Relaxed surfaces of BaRuO3 (R-3m)

Miller indices refer to the conventional cell with roughly a = 5.8 Å, c = 21.6 Å. A slab's termination, or an adsorbate's site, needn't be the most stable one. Unless it was free, the lattice is the bulk crystal's, which may come from another functional.

A (10-11) slab with O added as an adsorbate (Ba6O19Ru6, net moment 2.2 μB), relaxed in RPBE with the first 17 atoms held:
31
Lattice="5.8682 0 0 -2.9341 7.5368 0 0 0 24.6071" pbc="T T F"
O 2.934 0.235 6.785
Ba 2.934 7.385 6.96
O 0 2.697 7.866
Ba 2.934 2.747 7.928
O -1.386 5.446 8.07
O 1.386 5.446 8.07
Ru 0 6.854 8.5
O 1.467 0.572 9.126
O 4.401 0.572 9.126
Ru 0 4.34 9.126
Ru 0 1.838 9.703
O 1.354 3.263 10.176
O 4.514 3.263 10.176
O 0 5.944 10.36
Ba 2.934 5.897 10.505
O 0 1.143 11.602
Ba 2.934 1.143 11.602
Ba 0 3.995 12.827
O 2.934 4.098 12.846
O -1.567 6.689 13.127
O 1.567 6.689 13.127
Ru 0 0.616 13.525
O 1.484 1.889 13.851
O 4.384 1.889 13.851
Ru 2.934 5.579 14.149
Ru 2.934 3.091 14.702
O -1.601 4.541 15.139
O 1.601 4.541 15.139
O 2.934 7.27 15.285
Ba 0 7.14 15.474
O 2.934 2.139 16.214

A (10-11) slab with Cl added as an adsorbate (Ba6ClO18Ru6, net moment 0.6 μB), relaxed in RPBE with the first 17 atoms held:
31
Lattice="5.8682 0 0 -2.9341 7.5368 0 0 0 24.6071" pbc="T T F"
O 2.934 0.235 6.785
Ba 2.934 7.385 6.96
O 0 2.697 7.866
Ba 2.934 2.747 7.928
O -1.386 5.446 8.07
O 1.386 5.446 8.07
Ru 0 6.854 8.5
O 1.467 0.572 9.126
O 4.401 0.572 9.126
Ru 0 4.34 9.126
Ru 0 1.838 9.703
O 1.354 3.263 10.176
O 4.514 3.263 10.176
O 0 5.944 10.36
Ba 2.934 5.897 10.505
O 0 1.143 11.602
Ba 2.934 1.143 11.602
Ba -0.003 3.93 12.778
O 2.931 4.023 12.772
O -1.565 6.683 13.101
O 1.561 6.682 13.099
Ru -0.003 0.572 13.563
O 1.489 1.804 13.993
O 4.367 1.8 13.991
Ru 2.931 5.551 14.093
Ru 2.93 3.065 14.584
O -1.593 4.481 15.03
O 1.585 4.484 15.03
O 2.929 7.142 15.3
Ba -0.003 6.971 15.495
Cl 2.927 2.18 16.836

A (10-11) slab with Cl added as an adsorbate (Ba6ClO18Ru6, net moment 0.5 μB), relaxed in RPBE with the first 19 atoms held:
31
Lattice="5.8682 0 0 -2.9341 7.5368 0 0 0 24.6071" pbc="T T F"
Ba 0 6.829 6.842
O 2.934 7.039 6.781
O -1.574 4.38 7.059
O 1.574 4.38 7.059
Ru 2.934 2.976 7.57
O 1.537 1.616 7.926
O 4.331 1.616 7.926
Ru 2.934 5.465 7.997
Ru 0 0.474 8.537
O -1.58 6.56 9.08
O 1.58 6.56 9.08
O 2.934 3.88 9.264
Ba 0 3.926 9.409
O 0 1.143 10.505
Ba 2.934 1.143 10.505
Ba 2.934 5.897 11.602
O 0 5.944 11.747
O 1.354 3.263 11.931
O 4.514 3.263 11.931
Ru 0 1.864 12.41
O 1.453 0.559 12.895
O 4.415 0.559 12.895
Ru 0 4.341 12.991
Ru 0 6.94 13.56
O -1.356 5.49 13.974
O 1.356 5.49 13.974
O 0 2.731 14.205
Ba 2.934 2.805 14.509
O 2.934 0.222 15.268
Ba 2.934 6.924 15.582
Cl 2.934 4.385 17.121
